Relaxed surfaces of SrPbBr2F2 (P4mm)

Miller indices refer to the conventional cell with roughly a = 4.2 Å, c = 7.5 Å. A slab's termination, or an adsorbate's site, needn't be the most stable one. Unless it was free, the lattice is the bulk crystal's, which may come from another functional.

A (001) slab (4 Br, 4 F, 2 Pb and 2 Sr atoms), relaxed in r2SCAN with the first 4 atoms held:
12
Lattice="4.2045 0 0 0 4.2045 0 0 0 28.2028" pbc="T T F"
Pb 2.102 2.102 11.779
Br 0 0 12.96
Br 2.102 2.102 15.243
Sr 0 0 16.508
Br 2.102 2.102 7.646
Sr 0 0 8.974
F 2.102 0 10.327
F 0 2.102 10.327
F 2.102 0 17.866
F 0 2.102 17.866
Pb 2.102 2.102 19.311
Br 0 0 20.582

A (110) slab (10 Br, 10 F, 5 Pb and 5 Sr atoms), relaxed in r2SCAN:
30
Lattice="5.9461 0 0 0 7.5426 0 0 0 30.2652" pbc="T T F"
F 1.834 1.352 7.931
Pb 0.445 2.698 9.061
Br 2.91 4.111 9.15
Br 5.815 6.439 9.057
Sr 2.878 7.352 9.332
F 4.317 1.302 10.702
F 1.432 1.354 10.691
Br 5.899 3.99 12.049
Pb 3.082 2.872 12.125
Sr 5.86 0.011 12.163
Br 2.882 6.262 12.247
F 4.411 1.374 13.632
F 1.399 1.364 13.658
Sr 2.907 0.066 15.133
Pb 0.048 2.834 15.133
Br 2.927 3.976 15.133
Br 5.869 6.275 15.133
F 1.399 1.364 16.607
F 4.411 1.374 16.633
Br 2.882 6.262 18.018
Sr 5.86 0.011 18.102
Pb 3.082 2.872 18.14
Br 5.899 3.99 18.216
F 4.317 1.302 19.563
F 1.432 1.354 19.574
Sr 2.878 7.352 20.933
Br 2.91 4.111 21.115
Pb 0.445 2.698 21.204
Br 5.815 6.439 21.209
F 1.834 1.352 22.334

A (113) slab (12 Br, 12 F, 6 Pb and 6 Sr atoms), relaxed in r2SCAN with the first 14 atoms held:
36
Lattice="5.9461 0 0 2.973 11.6808 0 0 0 27.0956" pbc="T T F"
Br 2.973 8.927 11.54
Br 2.973 5.183 11.717
Sr 5.946 9.744 12.506
F 1.487 0.068 12.574
F 4.46 0.068 12.574
Pb 2.973 2.15 12.734
Br 5.946 6.657 13.459
Br 5.946 2.913 13.636
Sr 2.973 7.474 14.426
F 4.46 9.478 14.493
F 7.433 9.478 14.493
Pb 2.973 11.561 14.654
Br 2.973 4.387 15.379
Br 2.973 0.643 15.556
Br 5.946 1.599 7.75
Sr 2.973 2.459 8.694
F 1.639 4.515 8.805
F 4.307 4.515 8.805
Pb 2.973 6.444 9.172
Br 5.946 11.092 9.567
Br 5.946 7.294 9.698
Sr 5.946 0.334 10.603
Pb 5.946 4.358 10.564
F 1.535 2.277 10.679
F 4.411 2.277 10.679
F 4.424 7.182 16.437
F 7.468 7.182 16.437
Sr 5.946 5.197 16.484
Pb 5.946 9.206 16.616
Br 2.973 10.04 17.51
Br 5.946 2.138 17.569
Sr 2.973 3.002 17.969
F 1.636 4.948 18.275
F 4.31 4.948 18.275
Pb 2.973 6.957 18.439
Br 5.946 7.946 19.341

A (103) slab (10 Br, 10 F, 5 Pb and 5 Sr atoms), relaxed in r2SCAN with the first 12 atoms held:
30
Lattice="4.2045 0 0 0 14.6967 0 0 0 25.3742" pbc="T T F"
F 2.102 0.956 11.02
Br 0 5.924 11.136
Pb 2.102 3.513 11.201
Br 2.102 8.9 12.016
Sr 0 11.353 12.023
F 0 13.848 12.099
F 2.102 12.044 13.178
Br 0 2.315 13.294
Pb 2.102 14.601 13.359
Br 2.102 5.291 14.173
Sr 0 7.745 14.181
F 0 10.24 14.257
Br 2.102 1.444 7.521
F 0 6.168 7.705
Sr 0 3.855 7.916
Br 0 9.34 8.803
F 2.102 4.442 8.873
Pb 2.102 7.262 8.99
Br 2.102 12.537 9.807
Sr 0 0.232 9.88
F 0 2.689 9.994
F 2.102 8.317 15.394
Pb 2.102 11.077 15.479
Br 0 13.307 15.554
Sr 0 4.018 16.284
Br 2.102 1.795 16.385
F 0 6.65 16.459
F 2.102 5 17.393
Pb 2.102 7.351 17.503
Br 0 9.761 17.684
